Relaxed structures from a DFT study of these cases:
- H2 adsorbed on a full inhibitor layer of butylphosphonic acid (bound by BuPO3H2 → PC4H10O3* + ½ H2; 5.4 per nm²) on bare W(110)
- the reaction C4H10O3P* + H2 → BuPO3H2 + H* at a full inhibitor layer of butylphosphonic acid (bound by BuPO3H2 → PC4H10O3* + ½ H2; 5.4 per nm²) on bare W(110)

They can include metastable forms and reference structures, such as a clean host or a free molecule. Learned potentials proposed many of the starting structures, and made any amorphous part.

A slab (C32H82O24P8W84), relaxed in r2SCAN+rVV10 with the first 42 atoms held:
230
Lattice="12.9382 0 0 -5.9863 11.47 0 0 0 32.5" pbc="T T F"
W 3.862 0.273 6
W 11.586 0.819 6
W 6.373 1.365 6
W 1.159 1.912 6
W 8.883 2.458 6
W 3.669 3.004 6
W -1.545 3.55 6
W 6.179 4.096 6
W 0.965 4.643 6
W 8.69 5.189 6
W 3.476 5.735 6
W -1.738 6.281 6
W 5.986 6.827 6
W 0.772 7.374 6
W 8.497 7.92 6
W 3.283 8.466 6
W -1.931 9.012 6
W 5.793 9.558 6
W 0.579 10.104 6
W -4.635 10.651 6
W 3.09 11.197 6
W 0 0 8.235
W 7.724 0.546 8.235
W 2.51 1.092 8.235
W 10.235 1.639 8.235
W 5.021 2.185 8.235
W -0.193 2.731 8.235
W 7.531 3.277 8.235
W 2.317 3.823 8.235
W 10.042 4.37 8.235
W 4.828 4.916 8.235
W -0.386 5.462 8.235
W 7.338 6.008 8.235
W 2.124 6.554 8.235
W -3.09 7.101 8.235
W 4.635 7.647 8.235
W -0.579 8.193 8.235
W 7.145 8.739 8.235
W 1.931 9.285 8.235
W -3.283 9.832 8.235
W 4.441 10.378 8.235
W -0.772 10.924 8.235
W -1.933 9.014 10.446
W 5.803 9.546 10.449
W 3.857 0.281 10.465
W 11.593 0.823 10.479
W 6.374 1.377 10.476
W 1.153 1.901 10.48
W 8.903 2.475 10.468
W 3.669 3.014 10.483
W -1.547 3.523 10.46
W 6.181 4.112 10.479
W 0.973 4.637 10.477
W 8.693 5.185 10.48
W 3.483 5.743 10.478
W -1.725 6.27 10.454
W 5.977 6.824 10.481
W 0.785 7.392 10.463
W 8.488 7.907 10.455
W 3.279 8.463 10.468
W 0.57 10.098 10.454
W -4.647 10.653 10.468
W 3.072 11.213 10.454
W -0.387 5.436 12.549
W 7.695 0.566 12.594
W 2.352 3.828 12.642
W -3.055 7.132 12.622
W -3.301 9.813 12.586
W 4.392 10.401 12.572
W -0.795 10.914 12.631
W 2.534 1.049 12.678
W 10.244 1.668 12.721
W 5.03 2.201 12.673
W -0.18 2.7 12.703
W 7.561 3.291 12.67
W 10.064 4.38 12.709
W 4.857 4.936 12.735
W 7.387 5.999 12.708
W 2.084 6.577 12.664
W 4.602 7.643 12.699
W -0.581 8.179 12.674
W 7.123 8.723 12.669
W 1.905 9.317 12.684
W 6.947 11.457 12.709
H 3.48 10.513 14.154
H 4.321 10.521 14.394
O 10.019 1.447 14.828
O 0.022 2.656 14.837
O 7.538 3.186 14.753
O 9.951 4.72 14.834
O 7.693 5.977 14.793
O -3.048 7.241 14.768
O -0.469 8.075 14.819
O 7.205 8.745 14.782
O 1.794 9.26 14.829
O -0.956 10.896 14.776
O 2.774 0.806 14.891
O 5.124 2.248 14.855
O 5.082 5.076 14.868
O 1.684 6.726 14.855
O 4.539 7.541 14.859
O -3.234 9.794 14.9
O 6.918 11.261 14.887
O 2.411 3.595 15.003
H 3.005 2.813 15.089
H -2.979 8.828 15.072
H 6.417 0.107 15.188
O 7.156 0.775 15.278
P 9.149 5.986 15.261
P 0.976 8.072 15.308
P -2.374 11.081 15.313
P 6.543 2.254 15.402
H 0.926 5.635 15.39
H 4.838 8.908 15.539
P 6.725 9.919 15.607
P 0.964 3.438 15.692
P 4.74 6.278 15.724
H 12.286 0.845 15.86
H 10.084 3.746 15.91
H 2.667 6.19 15.928
O 0.484 4.881 15.952
O 5.228 9.691 16.05
P 10.319 1.629 16.281
O 3.427 5.989 16.547
H 6.79 7.014 16.621
O 11.771 1.193 16.656
O 10.137 3.109 16.724
H 6.061 3.747 17.049
H 3.099 8.66 16.971
H 1.6 1.69 17.121
C 6.563 2.78 17.123
H -1.721 5.226 17.081
C 9.187 5.982 17.057
C 5.824 6.789 17.067
C 1.05 7.985 17.12
H -4.557 10.694 17.086
C -2.153 11.103 17.095
H 4.799 0.126 17.198
H 8.317 0.7 17.224
H -1.533 9.045 17.225
C 7.571 9.976 17.194
C 1.226 2.704 17.294
H 7.619 2.993 17.326
H 5.367 7.75 17.328
H 8.029 8.989 17.301
H 3.725 11.106 17.317
H 8.582 5.124 17.363
H 1.029 6.922 17.382
H 8.669 6.877 17.412
C 9.378 0.668 17.457
H 0.14 8.414 17.533
H 3.102 0.298 17.563
H 0.229 2.587 17.723
C -2.357 5.881 17.677
H -1.873 6.862 17.657
C 2.292 8.676 17.704
H 3.139 3.591 17.821
C -2.087 9.769 17.829
H -3.086 9.351 17.949
H 2.057 9.733 17.857
H 4.878 1.898 18.139
H 6.347 0.935 18.237
C 2.123 3.516 18.224
H 6.638 5.147 18.212
C 5.963 1.963 18.259
H 1.75 4.545 18.27
H 6.267 11.274 18.309
C 5.946 5.975 18.351
C 6.754 10.308 18.44
H 4.977 5.542 18.622
H 5.954 9.573 18.568
H 3.058 7.015 18.816
C 9.657 1.151 18.885
H 9.255 2.161 19.007
H -0.628 4.16 19.039
C 2.798 8.061 19.005
H 10.737 1.24 19.052
H 9.878 4.454 19.106
C -2.422 5.345 19.104
H -0.383 10.146 19.095
H 7.382 7.338 19.18
C -1.456 9.943 19.208
H 3.733 8.566 19.276
C 6.464 6.834 19.503
H -4.502 11.067 19.547
H 2.672 1.965 19.617
C 6.261 2.571 19.626
C 2.148 2.93 19.632
C -1.051 4.965 19.644
H -0.351 5.804 19.598
H 8.006 0.055 19.709
H 7.343 2.698 19.736
H 5.838 3.576 19.665
H 5.741 7.628 19.714
H -1.282 7.833 19.664
C -5.317 10.346 19.693
H -1.881 10.838 19.677
H -2.908 6.076 19.761
H -4.839 9.372 19.842
C 9.064 0.227 19.939
H 1.122 2.712 19.949
H 3.564 10.719 19.869
H 0.905 7.601 19.958
C -1.671 8.745 20.117
C 1.824 8.15 20.169
H 3.817 4.127 20.33
H -2.737 8.588 20.301
H 1.547 9.187 20.379
C 2.798 3.874 20.633
H 7.496 5.271 20.597
H 4.634 1.63 20.709
H -1.097 4.623 20.68
H 2.234 4.808 20.696
H 12.37 0.249 20.816
H 6.156 0.745 20.802
C 5.718 1.746 20.784
C 6.743 6.044 20.773
C 6.822 10.724 20.931
H 5.839 5.55 21.138
H 2.254 7.729 21.081
H -1.178 8.875 21.082
H 6 10.021 21.095
C 9.202 0.777 21.351
H 8.693 1.74 21.448
H 10.251 0.932 21.61
H 2.846 3.44 21.633
H 7.111 6.693 21.57
H 5.933 2.221 21.743
H -5.497 10.732 21.83
H 8.773 0.098 22.091

A slab (C32H80O24P8W84), relaxed in r2SCAN+rVV10 with the first 42 atoms held:
228
Lattice="12.9382 0 0 -5.9863 11.47 0 0 0 32.5" pbc="T T F"
W 3.862 0.273 6
W 11.586 0.819 6
W 6.373 1.365 6
W 1.159 1.912 6
W 8.883 2.458 6
W 3.669 3.004 6
W -1.545 3.55 6
W 6.179 4.096 6
W 0.965 4.643 6
W 8.69 5.189 6
W 3.476 5.735 6
W -1.738 6.281 6
W 5.986 6.827 6
W 0.772 7.374 6
W 8.497 7.92 6
W 3.283 8.466 6
W -1.931 9.012 6
W 5.793 9.558 6
W 0.579 10.104 6
W -4.635 10.651 6
W 3.09 11.197 6
W 0 0 8.235
W 7.724 0.546 8.235
W 2.51 1.092 8.235
W 10.235 1.639 8.235
W 5.021 2.185 8.235
W -0.193 2.731 8.235
W 7.531 3.277 8.235
W 2.317 3.823 8.235
W 10.042 4.37 8.235
W 4.828 4.916 8.235
W -0.386 5.462 8.235
W 7.338 6.008 8.235
W 2.124 6.554 8.235
W -3.09 7.101 8.235
W 4.635 7.647 8.235
W -0.579 8.193 8.235
W 7.145 8.739 8.235
W 1.931 9.285 8.235
W -3.283 9.832 8.235
W 4.441 10.378 8.235
W -0.772 10.924 8.235
W -1.931 9.017 10.444
W 3.859 0.282 10.466
W 11.595 0.835 10.47
W 6.378 1.372 10.48
W 1.154 1.904 10.476
W 8.903 2.471 10.468
W 3.67 3.012 10.482
W -1.549 3.526 10.458
W 6.182 4.108 10.479
W 0.971 4.639 10.475
W 8.691 5.181 10.479
W 3.483 5.741 10.477
W -1.728 6.273 10.454
W 5.978 6.822 10.477
W 0.785 7.394 10.463
W 8.484 7.908 10.451
W 3.275 8.456 10.461
W 5.78 9.556 10.476
W 0.573 10.1 10.455
W -4.646 10.652 10.461
W 3.089 11.2 10.476
W -0.393 5.444 12.548
W 7.701 0.549 12.605
W 2.345 3.832 12.641
W -3.055 7.135 12.616
W -3.306 9.815 12.579
W 4.428 10.367 12.584
W -0.795 10.922 12.639
W 2.535 1.058 12.673
W 10.242 1.641 12.712
W 5.026 2.199 12.678
W -0.187 2.709 12.697
W 7.562 3.281 12.673
W 10.058 4.372 12.702
W 4.857 4.929 12.727
W 7.385 5.995 12.704
W 2.078 6.574 12.662
W 4.601 7.64 12.691
W -0.577 8.187 12.667
W 7.118 8.715 12.667
W 1.935 9.329 12.689
W -5.985 11.465 12.679
O 9.993 1.285 14.812
O -0.001 2.68 14.834
O 7.529 3.169 14.758
O 9.952 4.733 14.822
O 7.691 5.982 14.79
O -3.049 7.25 14.778
O 4.5 7.521 14.845
O -0.449 8.122 14.793
O 7.13 8.754 14.774
O 1.848 9.275 14.813
O -0.998 10.899 14.799
O 6.932 11.299 14.835
O 2.743 0.811 14.88
O 5.106 2.259 14.85
O 5.074 5.067 14.862
O 1.679 6.744 14.866
O -3.279 9.79 14.873
O 2.395 3.599 15.009
H 2.971 2.802 15.083
H -3.035 8.82 15.057
H 6.365 0.118 15.231
P 9.146 5.993 15.26
P 0.994 8.109 15.289
P -2.427 11.073 15.309
O 7.109 0.776 15.35
P 6.517 2.262 15.419
H 0.912 5.658 15.401
H 4.661 8.972 15.36
P 6.574 9.965 15.496
O 5 9.888 15.629
P 0.945 3.455 15.693
P 4.717 6.266 15.711
H 12.288 0.902 15.833
H 10.043 3.715 15.822
H 2.646 6.185 15.946
O 0.478 4.9 15.964
P 10.284 1.572 16.252
O 3.413 5.964 16.548
O 11.75 1.177 16.636
O 10.074 3.062 16.629
H 6.776 6.982 16.61
C 5.801 6.788 17.046
H 1.553 1.682 17.089
C 6.519 2.81 17.129
H 6.021 3.78 17.059
H -1.78 5.135 17.137
C 9.159 5.964 17.057
C 0.994 8.08 17.095
H -4.834 10.692 17.094
C -2.283 11.069 17.098
H -1.666 9 17.204
H 7.767 8.982 17.246
C 7.293 9.964 17.156
H 4.649 0.115 17.261
H 8.315 0.669 17.282
C 1.181 2.692 17.284
H 7.574 3.014 17.347
H 8.523 5.115 17.328
H 5.358 7.766 17.279
H 3.136 8.279 17.276
H 8.654 6.865 17.42
H 0.862 7.037 17.399
H 0.108 8.618 17.432
H 2.931 0.235 17.537
C 9.378 0.687 17.514
H 2.243 9.767 17.452
H 3.754 11.128 17.472
H 0.174 2.566 17.687
C -2.409 5.807 17.72
H -1.891 6.77 17.731
C 2.236 8.711 17.72
C -2.223 9.72 17.81
H 3.073 3.579 17.885
H -3.227 9.303 17.918
H 4.822 1.901 18.098
H 6.301 0.953 18.214
C 5.904 1.975 18.243
C 2.054 3.461 18.269
H 6.637 5.211 18.262
C 5.871 5.981 18.342
H 5.948 11.202 18.292
H 1.66 4.475 18.379
C 6.462 10.249 18.402
H 4.922 5.465 18.525
H 5.689 9.485 18.529
C 9.646 1.322 18.884
H 9.187 2.313 18.91
H 10.721 1.495 19.021
H -0.768 4.046 19.124
H 9.718 4.384 19.089
C -2.553 5.252 19.134
H -0.567 10.264 19.064
H 3.111 6.545 19.204
C 2.307 8.557 19.237
C -1.591 9.89 19.188
H 7.116 7.433 19.309
H 2.623 1.821 19.543
H 1.387 6.607 19.526
C 6.207 6.865 19.538
H -1.001 7.835 19.534
H -4.851 11.107 19.51
C 6.167 2.57 19.623
C 2.07 2.765 19.627
H 3.214 9.062 19.584
C 7.35 10.303 19.642
H 7.242 2.739 19.741
H 5.703 3.558 19.675
C -1.229 4.819 19.744
C 2.334 7.114 19.718
H 5.41 7.604 19.673
H 1.469 9.088 19.706
H 7.93 9.377 19.728
H -2.132 10.68 19.723
H -0.523 5.651 19.809
H -3.05 5.988 19.779
H 8.084 0.214 19.858
H 1.045 2.489 19.899
C 9.128 0.487 20.044
C -1.577 8.622 20.024
H 3.697 11.016 20.081
H -2.591 8.243 20.176
H 3.668 3.975 20.46
H 4.576 1.536 20.671
C 2.665 3.634 20.726
H 7.215 5.357 20.728
H 6.137 0.725 20.769
C 5.651 1.703 20.762
H -1.357 4.413 20.75
C 6.407 6.086 20.83
H 2.521 7.058 20.793
H 11.999 0.01 20.872
H 2.048 4.521 20.884
C 6.561 10.537 20.921
H -1.133 8.795 21.006
H 5.5 5.541 21.105
H 5.829 9.739 21.079
C 9.252 1.208 21.379
H 8.669 2.132 21.385
H 10.291 1.478 21.582
H 5.832 2.172 21.731
H 2.735 3.097 21.674
H 6.658 6.751 21.658
H 7.21 10.572 21.797
H 8.902 0.588 22.207

A slab (C28H71O21P7W84), relaxed in r2SCAN+rVV10 with the first 42 atoms held:
211
Lattice="12.9382 0 0 -5.9863 11.47 0 0 0 32.5" pbc="T T F"
W 3.862 0.273 6
W 11.586 0.819 6
W 6.373 1.365 6
W 1.159 1.912 6
W 8.883 2.458 6
W 3.669 3.004 6
W -1.545 3.55 6
W 6.179 4.096 6
W 0.965 4.643 6
W 8.69 5.189 6
W 3.476 5.735 6
W -1.738 6.281 6
W 5.986 6.827 6
W 0.772 7.374 6
W 8.497 7.92 6
W 3.283 8.466 6
W -1.931 9.012 6
W 5.793 9.558 6
W 0.579 10.104 6
W -4.635 10.651 6
W 3.09 11.197 6
W 0 0 8.235
W 7.724 0.546 8.235
W 2.51 1.092 8.235
W 10.235 1.639 8.235
W 5.021 2.185 8.235
W -0.193 2.731 8.235
W 7.531 3.277 8.235
W 2.317 3.823 8.235
W 10.042 4.37 8.235
W 4.828 4.916 8.235
W -0.386 5.462 8.235
W 7.338 6.008 8.235
W 2.124 6.554 8.235
W -3.09 7.101 8.235
W 4.635 7.647 8.235
W -0.579 8.193 8.235
W 7.145 8.739 8.235
W 1.931 9.285 8.235
W -3.283 9.832 8.235
W 4.441 10.378 8.235
W -0.772 10.924 8.235
W -1.941 9.016 10.447
W 5.778 9.529 10.446
W -4.642 10.666 10.444
W 3.857 0.285 10.474
W 11.598 0.824 10.471
W 6.37 1.373 10.479
W 1.168 1.924 10.467
W 8.907 2.462 10.484
W 3.675 3.016 10.487
W -1.544 3.528 10.466
W 6.188 4.108 10.488
W 0.973 4.646 10.474
W 8.696 5.18 10.49
W 3.487 5.747 10.492
W -1.733 6.272 10.459
W 5.972 6.804 10.468
W 0.783 7.395 10.463
W 8.48 7.901 10.455
W 3.271 8.455 10.464
W 0.568 10.103 10.464
W 3.085 11.194 10.473
W 7.666 0.548 12.634
W 2.364 3.84 12.645
W -0.385 5.443 12.55
W -3.067 7.129 12.647
W 7.1 8.741 12.555
W -3.342 9.804 12.596
W 4.462 10.336 12.583
W -0.819 10.92 12.648
W 6.945 11.451 12.576
W 2.517 1.05 12.686
W 10.269 1.639 12.729
W 5.025 2.201 12.675
W -0.154 2.7 12.687
W 7.57 3.294 12.673
W 10.077 4.367 12.723
W 4.864 4.943 12.749
W 7.389 6.012 12.732
W 2.073 6.578 12.672
W 4.615 7.668 12.741
W -0.599 8.187 12.658
W 1.911 9.306 12.692
H 9.324 0.061 13.515
O 7.532 3.198 14.755
O 7.722 5.949 14.821
O -3.028 7.178 14.804
O 4.513 7.609 14.802
O -0.515 8.126 14.75
O 1.776 9.288 14.839
O -1.022 10.912 14.816
O 2.69 0.761 14.917
O 10.074 1.65 14.861
O 5.127 2.248 14.887
O 0.133 2.636 14.871
O 9.985 4.644 14.862
O 5.048 5.134 14.892
O 1.619 6.761 14.908
O -3.287 9.742 14.895
O 2.487 3.643 15.012
H 3.167 2.937 15.114
H -2.996 8.792 15.073
H 6.471 0.082 15.178
O 7.197 0.762 15.186
P 9.183 5.904 15.284
P 0.911 8.126 15.295
P -2.451 11.04 15.339
P 6.563 2.235 15.389
H 0.953 5.658 15.453
H -0.265 1.148 15.566
P 1.068 3.441 15.728
P 4.726 6.387 15.694
O 0.554 4.861 16.017
H 2.656 6.327 15.977
H 10.61 3.633 16.076
O 12.067 0.739 16.229
P 10.699 1.519 16.201
H 6.806 7.147 16.537
O 3.434 6.139 16.575
O 10.872 2.975 16.792
C 5.838 6.94 16.988
H 3.827 11.006 17.045
H 1.549 1.604 17.128
C 6.659 2.617 17.144
H -1.59 5.494 17.077
C 9.207 5.868 17.083
C 0.732 8.11 17.093
C -2.322 10.981 17.137
H 5.39 7.912 17.234
C 1.338 2.661 17.308
H 7.713 2.88 17.292
H 6.094 3.546 17.254
H -0.254 8.544 17.291
H -1.283 10.712 17.347
C 9.814 0.566 17.416
H 8.775 0.894 17.449
H 8.746 4.913 17.358
H 0.658 7.058 17.39
H 3.534 0.538 17.489
H 8.551 6.653 17.465
H -3.193 9.032 17.494
H 2.793 8.562 17.583
H 3.407 3.195 17.653
C -2.34 5.977 17.708
H 0.37 2.716 17.818
H -2.047 7.032 17.759
H 1.689 9.914 17.751
H -4.291 10.362 17.811
H 6.534 0.582 17.878
C 1.789 8.837 17.922
C -3.246 10.044 17.911
C 2.43 3.336 18.135
H 2.271 4.417 18.15
H 6.631 5.271 18.101
C 6.228 1.591 18.183
H 5.138 1.571 18.258
C 5.935 6.099 18.256
H 4.962 5.657 18.494
H 11.57 0.505 18.676
C 10.493 0.671 18.787
H 10.341 4.306 19.014
H -0.17 4.958 19.073
C -2.293 5.355 19.099
H 7.332 7.457 19.144
H 10.375 1.69 19.173
H 1.843 6.355 19.158
C 6.421 6.929 19.437
C 1.636 8.506 19.41
H -1.776 9.712 19.436
C -2.83 10.014 19.38
H 4.117 10.128 19.404
H 2.688 1.73 19.546
H 7.907 1.85 19.499
C 6.814 1.889 19.56
C 2.473 2.805 19.562
H 3.327 7.174 19.613
C -0.909 5.439 19.722
H -3.031 5.841 19.749
H 5.682 7.71 19.655
H 0.57 8.52 19.67
H 6.569 2.918 19.845
C 2.246 7.159 19.775
H -2.869 11.032 19.783
C 3.957 11.141 19.791
H -0.599 6.479 19.853
H -3.596 8.055 19.888
H 2.872 11.268 19.868
H 1.478 2.909 20.012
H 4.497 3.461 19.962
H 2.105 9.281 20.018
C -3.67 9.086 20.242
H -4.724 9.371 20.218
H 0.531 11.353 20.33
C 3.504 3.534 20.411
H 3.258 4.595 20.488
H 7.443 5.334 20.484
C 6.309 0.918 20.618
H 5.227 1.01 20.743
H -0.869 4.953 20.699
C 6.686 6.098 20.683
H 2.06 6.904 20.821
H 5.778 5.586 21.013
H 5.674 11.136 21.113
C 4.592 11.28 21.166
H -3.34 9.103 21.283
H 3.562 3.126 21.422
H 7.043 6.713 21.511
H 10.398 0.806 21.579
H 6.775 1.095 21.589
H 4.191 10.549 21.87

A slab (C28H71O21P7W84), relaxed in r2SCAN+rVV10 with the first 42 atoms held:
211
Lattice="12.9382 0 0 -5.9863 11.47 0 0 0 32.5" pbc="T T F"
W 3.862 0.273 6
W 11.586 0.819 6
W 6.373 1.366 6
W 1.159 1.912 6
W 8.883 2.458 6
W 3.669 3.004 6
W -1.545 3.55 6
W 6.18 4.096 6
W 0.966 4.643 6
W 8.69 5.189 6
W 3.476 5.735 6
W -1.738 6.281 6
W 5.986 6.827 6
W 0.772 7.374 6
W 8.497 7.92 6
W 3.283 8.466 6
W -1.931 9.012 6
W 5.793 9.558 6
W 0.579 10.104 6
W -4.635 10.651 6
W 3.09 11.197 6
W 0 0 8.235
W 7.724 0.546 8.235
W 2.51 1.092 8.235
W 10.235 1.639 8.235
W 5.021 2.185 8.235
W -0.193 2.731 8.235
W 7.531 3.277 8.235
W 2.317 3.823 8.235
W 10.042 4.37 8.235
W 4.828 4.916 8.235
W -0.386 5.462 8.235
W 7.338 6.008 8.235
W 2.124 6.554 8.235
W -3.09 7.1 8.235
W 4.635 7.647 8.235
W -0.579 8.193 8.235
W 7.145 8.739 8.235
W 1.931 9.285 8.235
W -3.283 9.832 8.235
W 4.442 10.378 8.235
W -0.772 10.924 8.235
W -1.939 9.016 10.447
W -4.638 10.667 10.442
W 3.862 0.284 10.475
W 11.605 0.83 10.464
W 6.372 1.374 10.481
W 1.171 1.925 10.466
W 8.907 2.469 10.475
W 3.675 3.015 10.487
W -1.542 3.531 10.458
W 6.185 4.109 10.487
W 0.972 4.643 10.476
W 8.693 5.182 10.488
W 3.485 5.749 10.492
W -1.735 6.27 10.461
W 5.968 6.808 10.469
W 0.782 7.392 10.464
W 8.479 7.9 10.455
W 3.269 8.463 10.472
W 5.78 9.534 10.45
W 0.575 10.102 10.47
W 3.087 11.197 10.475
W 7.685 0.574 12.628
W 2.357 3.824 12.647
W -0.391 5.432 12.551
W -3.076 7.115 12.647
W -0.598 8.189 12.645
W 7.101 8.738 12.555
W -3.333 9.8 12.591
W 4.478 10.365 12.584
W 6.949 11.444 12.566
W 2.524 1.048 12.69
W 10.281 1.66 12.693
W 5.024 2.196 12.677
W -0.151 2.7 12.694
W 7.563 3.287 12.668
W 10.074 4.362 12.727
W 4.857 4.948 12.748
W 7.382 6.016 12.733
W 2.075 6.583 12.665
W 4.61 7.664 12.745
W 1.921 9.316 12.722
W -0.812 10.914 12.654
H 2.864 10.739 13.576
O -0.56 8.077 14.737
O 9.971 1.324 14.757
O 7.536 3.183 14.757
O 7.697 5.932 14.818
O -3.047 7.147 14.814
O 4.513 7.607 14.808
O -1.02 10.894 14.82
O 2.697 0.745 14.922
O 5.126 2.244 14.891
O 0.13 2.584 14.88
O 9.953 4.612 14.854
O 5.03 5.128 14.893
O 1.568 6.699 14.905
O 1.728 9.217 14.902
O -3.287 9.725 14.884
O 2.477 3.615 15.02
H 3.165 2.917 15.116
H -2.998 8.778 15.068
H 6.468 0.069 15.172
O 7.19 0.752 15.185
P 9.156 5.877 15.285
P 0.852 8.057 15.315
P -2.45 11.019 15.34
P 6.562 2.223 15.392
H -0.31 1.174 15.549
H 0.932 5.613 15.455
P 1.061 3.397 15.736
P 4.709 6.381 15.696
H 10.417 3.478 15.943
O 0.536 4.809 16.029
H 2.632 6.302 15.964
P 10.602 1.324 16.11
O 12.029 0.67 16.159
O 3.41 6.137 16.568
H 6.788 7.121 16.561
O 10.662 2.8 16.654
H 3.774 10.783 16.93
C 5.814 6.92 17.002
H 1.537 1.551 17.13
H -1.647 5.336 17.065
C 9.17 5.804 17.082
C 0.635 7.996 17.109
C -2.325 10.931 17.138
C 6.675 2.58 17.15
H 5.374 7.895 17.248
C 9.766 0.334 17.328
C 1.334 2.609 17.312
H 7.739 2.803 17.298
H 6.139 3.522 17.285
H 8.663 4.864 17.326
H -0.366 8.4 17.294
H -1.273 10.718 17.344
H 8.724 0.653 17.389
H 0.586 6.938 17.389
H -3.08 8.922 17.427
H 3.469 0.467 17.522
H 8.549 6.609 17.482
H 3.407 3.128 17.634
H 2.671 8.494 17.644
C -2.376 5.827 17.714
H 6.494 0.534 17.838
H 0.368 2.667 17.829
H -2.039 6.865 17.809
H 1.532 9.814 17.814
H -4.25 10.175 17.803
C -3.188 9.914 17.883
C 1.655 8.738 17.97
C 2.438 3.282 18.126
H 2.288 4.365 18.129
H 6.582 5.239 18.114
C 6.22 1.543 18.168
H 5.129 1.553 18.25
C 5.894 6.073 18.267
H 4.914 5.64 18.496
H 11.54 0.203 18.55
C 10.473 0.407 18.686
H 10.272 4.106 18.947
H 10.4 1.427 19.082
H -0.231 4.76 19.067
C -2.357 5.149 19.08
H 1.769 6.242 19.167
H 7.301 7.409 19.17
C -2.754 9.85 19.346
H 4 9.879 19.281
C 1.487 8.379 19.449
H -1.687 9.596 19.378
H 7.917 1.707 19.474
C 6.826 1.79 19.546
C 6.381 6.892 19.456
H 2.694 1.691 19.554
C 2.494 2.769 19.559
C -0.982 5.203 19.728
H 9.837 5.613 19.739
H 3.22 7.102 19.66
H 5.65 7.68 19.673
H 0.417 8.351 19.691
C 3.916 10.891 19.692
C 2.137 7.048 19.804
H -3.466 7.849 19.767
H -2.834 10.85 19.787
H 2.844 11.081 19.815
H 6.626 2.822 19.854
H 4.534 3.403 19.916
H -0.678 6.236 19.915
H 1.51 2.895 20.023
H 1.917 9.161 20.079
C -3.542 8.856 20.183
H -4.601 9.122 20.218
H 0.477 11.253 20.284
C 3.55 3.494 20.381
H 3.32 4.56 20.448
H 7.378 5.28 20.502
C 6.292 0.82 20.59
H 5.215 0.947 20.722
H -0.955 4.669 20.68
C 6.629 6.052 20.699
H 1.942 6.768 20.842
H 5.677 10.742 20.946
H 5.714 5.548 21.023
C 4.61 10.96 21.044
H -3.172 8.819 21.209
H 3.621 3.099 21.396
H 10.501 0.486 21.484
H 6.99 6.659 21.532
H 6.768 0.966 21.561
H 4.188 10.241 21.749
